Relaxed surfaces of KV4O8 (I4/m)

Miller indices refer to the conventional cell with roughly a = 10.0 Å, c = 2.9 Å. A slab's termination, or an adsorbate's site, needn't be the most stable one. Unless it was free, the lattice is the bulk crystal's, which may come from another functional.

A (100) slab (6 K, 48 O and 24 V atoms, net moment 30 μB), relaxed in r2SCAN with the first 32 atoms held:
78
Lattice="5.959 0 0 0 9.8257 0 0 0 30.2985" pbc="T T F"
O 0 8.194 12.301
O 2.979 8.194 12.301
K 0 4.913 12.693
K 2.979 4.913 12.693
O 0 1.631 13.085
O 2.979 1.631 13.085
V 0 8.133 14.118
V 2.979 8.133 14.118
O 1.49 6.865 14.217
O 4.469 6.865 14.217
O 1.49 9.434 14.324
O 4.469 9.434 14.324
V 1.49 1.425 14.386
V 4.469 1.425 14.386
O 1.49 3.389 14.645
O 4.469 3.389 14.645
O 0 1.524 15.654
O 2.979 1.524 15.654
V 0 3.488 15.913
V 2.979 3.488 15.913
O 0 5.305 15.974
O 2.979 5.305 15.974
O 0 7.874 16.082
O 2.979 7.874 16.082
V 1.49 6.606 16.181
V 4.469 6.606 16.181
O 1.49 3.282 17.214
O 4.469 3.282 17.214
K 1.49 0 17.606
K 4.469 0 17.606
O 1.49 6.544 17.998
O 4.469 6.544 17.998
O 1.533 6.579 8.03
O 4.506 6.634 8.092
K 4.5 9.811 8.172
O 0.022 4.51 9.136
O 3.002 4.499 9.123
V 0.244 6.437 9.109
V 3.168 6.434 9.124
O 3.015 2.086 9.286
O 5.957 2.091 9.282
V 1.51 3.319 9.518
V 4.489 3.351 9.561
O 0.03 8.268 9.732
O 2.957 8.287 9.703
O 1.462 6.349 10.577
O 4.403 6.376 10.648
V 1.523 8.297 10.9
O 4.482 0.353 10.999
O 1.502 0.374 11.087
V 4.477 8.185 11.067
V 0.006 1.525 11.242
V 3.006 1.523 11.24
O 1.504 3.03 11.227
O 4.483 3.068 11.266
O 5.945 1.845 19.032
O 2.965 1.883 19.072
V 1.463 3.39 19.059
V 4.463 3.388 19.056
O 2.967 4.539 19.212
V 5.951 6.553 19.231
O 5.946 4.559 19.3
V 2.947 6.441 19.398
O 0.066 8.363 19.65
O 3.007 8.39 19.722
O 1.512 6.451 20.596
O 4.439 6.47 20.566
V 5.939 1.562 20.738
V 2.959 1.594 20.78
O 1.454 2.827 21.012
O 4.471 2.822 21.017
O 1.467 0.414 21.175
O 4.447 0.403 21.162
V 1.301 8.305 21.175
V 4.225 8.302 21.189
K 5.928 4.928 22.126
O 5.922 8.105 22.206
O 2.936 8.159 22.268

A (100) slab (3 K, 24 O and 12 V atoms, net moment 15 μB), relaxed in r2SCAN with the first 15 atoms held:
39
Lattice="2.9795 0 0 0 9.8257 0 0 0 29.9066" pbc="T T F"
O 0 8.194 12.301
K 0 4.913 12.693
O 0 1.631 13.085
V 0 8.133 14.118
O 1.49 6.865 14.217
O 1.49 9.434 14.324
V 1.49 1.425 14.386
O 1.49 3.389 14.645
O 0 1.524 15.654
V 0 3.488 15.913
O 0 5.305 15.974
O 0 7.874 16.082
V 1.49 6.606 16.181
O 1.49 3.282 17.214
K 1.49 0 17.606
O 1.49 6.68 8.049
K 1.49 0.03 8.288
O 0 4.518 9.06
V 0 6.477 9.08
O 0 2.079 9.175
V 1.49 3.357 9.475
O 0 8.328 9.694
O 1.49 6.381 10.546
O 1.49 0.384 11.009
V 1.49 8.215 11.023
V 0 1.551 11.245
O 1.49 3.059 11.193
O 1.49 6.624 17.979
O 0 1.902 19.002
V 1.49 3.45 19.063
O 0 4.622 19.184
V 0 6.558 19.342
O 0 8.386 19.65
O 1.49 6.513 20.545
V 0 1.612 20.703
O 1.49 2.843 20.906
O 1.49 0.429 21.094
V 1.49 8.322 21.185
O 0 8.216 22.162

A (110) slab (4 K, 32 O and 16 V atoms, net moment 20 μB), relaxed in r2SCAN with the first 22 atoms held:
52
Lattice="5.959 0 0 1.4897 6.9478 0 0 0 29.4556" pbc="T T F"
O 2.979 2.043 12.13
O 5.959 2.043 12.13
O 2.979 6.645 12.27
O 5.959 6.645 12.27
O 1.49 4.35 12.685
O 4.469 4.35 12.685
V 2.979 3.284 13.459
V 5.959 3.284 13.459
O 1.49 2.458 14.425
O 4.469 2.458 14.425
K 0 0 14.728
K 2.979 0 14.728
O 2.979 4.49 15.03
O 5.959 4.49 15.03
V 1.49 3.663 15.997
V 4.469 3.663 15.997
O 2.979 2.598 16.771
O 5.959 2.598 16.771
O 1.49 0.302 17.185
O 4.469 0.302 17.185
O 1.49 4.905 17.325
O 4.469 4.905 17.325
O 1.426 4.186 8.042
O 4.548 4.332 8.077
K 5.959 6.81 8.107
V 5.942 3.762 8.988
V 2.987 3.688 9.109
O 4.487 2.472 9.599
O 1.478 2.545 9.783
O 2.971 0.291 10.265
O 5.973 0.27 10.264
O 2.984 4.896 10.386
O 5.958 4.896 10.366
V 1.482 1.251 11.014
V 4.471 1.288 11.108
V 4.467 5.682 11.442
V 1.489 5.688 11.459
V 2.981 1.26 17.996
V 5.961 1.265 18.014
V 5.957 5.66 18.348
V 2.987 5.696 18.441
O 1.485 2.052 19.07
O 4.47 2.052 19.09
O 1.498 6.657 19.191
O 4.455 6.678 19.191
O 2.991 4.402 19.672
O 5.942 4.475 19.856
V 1.482 3.26 20.347
V 4.486 3.186 20.468
K 4.469 0.138 21.348
O 5.88 2.616 21.379
O 3.044 2.762 21.414
